Relaxed structures: K5AgTe3

In K5AgTe3, every K atom was replaced by Na, Rb or Cs. Each began in the structure of K5AgTe3, and the atoms and the lattice relaxed within its symmetry.

K5AgTe3 (P-62m), unstable to distortion according to a learned potential, relaxed in PBE (VASP):
{"group": "P-62m", "cell": {"a": 9.545, "c": 5.143}, "sites": [["Ag", "1a", 0, 0, 0], ["K", "2c", "1/3", "2/3", 0], ["K", "3g", 0, 0.2557, 0.5], ["Te", "3f", 0, 0.7073, 0]]}

K5AgTe3 (P-62m), unstable to distortion according to a learned potential, relaxed in LDA (SIESTA):
{"group": "P-62m", "cell": {"a": 9.162, "c": 4.742}, "sites": [["Ag", "1a", 0, 0, 0], ["K", "2c", "1/3", "2/3", 0], ["K", "3g", 0, 0.2639, 0.5], ["Te", "3f", 0, 0.7024, 0]]}

Na5AgTe3 (P-62m), unstable to distortion according to a learned potential, relaxed in LDA (SIESTA):
{"group": "P-62m", "cell": {"a": 8.477, "c": 4.366}, "sites": [["Ag", "1a", 0, 0, 0], ["Na", "2c", "1/3", "2/3", 0], ["Na", "3g", 0, 0.2595, 0.5], ["Te", "3f", 0, 0.6824, 0]]}

Rb5AgTe3 (P-62m), unstable to distortion according to a learned potential, relaxed in LDA (SIESTA):
{"group": "P-62m", "cell": {"a": 9.449, "c": 4.926}, "sites": [["Ag", "1a", 0, 0, 0], ["Rb", "2c", "1/3", "2/3", 0], ["Rb", "3g", 0, 0.2676, 0.5], ["Te", "3f", 0, 0.7101, 0]]}

Cs5AgTe3 (P-62m), unstable to distortion according to a learned potential, relaxed in PBE (VASP):
{"group": "P-62m", "cell": {"a": 10.227, "c": 5.632}, "sites": [["Ag", "1a", 0, 0, 0], ["Cs", "2c", "1/3", "2/3", 0], ["Cs", "3g", 0, 0.2604, 0.5], ["Te", "3f", 0, 0.7235, 0]]}

Cs5AgTe3 (P-62m), unstable to distortion according to a learned potential, relaxed in r2SCAN (our DFT code):
{"group": "P-62m", "cell": {"a": 10.162, "c": 5.544}, "sites": [["Ag", "1a", 0, 0, 0], ["Cs", "2c", "1/3", "2/3", 0], ["Cs", "3g", 0, 0.2641, 0.5], ["Te", "3f", 0, 0.7231, 0]]}

Cs5AgTe3 (P-62m), unstable to distortion according to a learned potential, relaxed in LDA (SIESTA):
{"group": "P-62m", "cell": {"a": 9.707, "c": 5.037}, "sites": [["Ag", "1a", 0, 0, 0], ["Cs", "2c", "1/3", "2/3", 0], ["Cs", "3g", 0, 0.281, 0.5], ["Te", "3f", 0, 0.7172, 0]]}

Rb5AgTe3 (P-62m), held on the lattice of K5AgTe3, relaxed in PBEsol (our DFT code):
{"group": "P-62m", "cell": {"a": 9.381, "c": 5.017}, "sites": [["Ag", "1a", 0, 0, 0], ["Rb", "2c", "1/3", "2/3", 0], ["Rb", "3g", 0, 0.2748, 0.5], ["Te", "3f", 0, 0.7099, 0]]}

Rb5AgTe3 (P-62m), held on the lattice of K5AgTe3, relaxed in LDA (SIESTA):
{"group": "P-62m", "cell": {"a": 9.162, "c": 4.742}, "sites": [["Ag", "1a", 0, 0, 0], ["Rb", "2c", "1/3", "2/3", 0], ["Rb", "3g", 0, 0.2872, 0.5], ["Te", "3f", 0, 0.7052, 0]]}
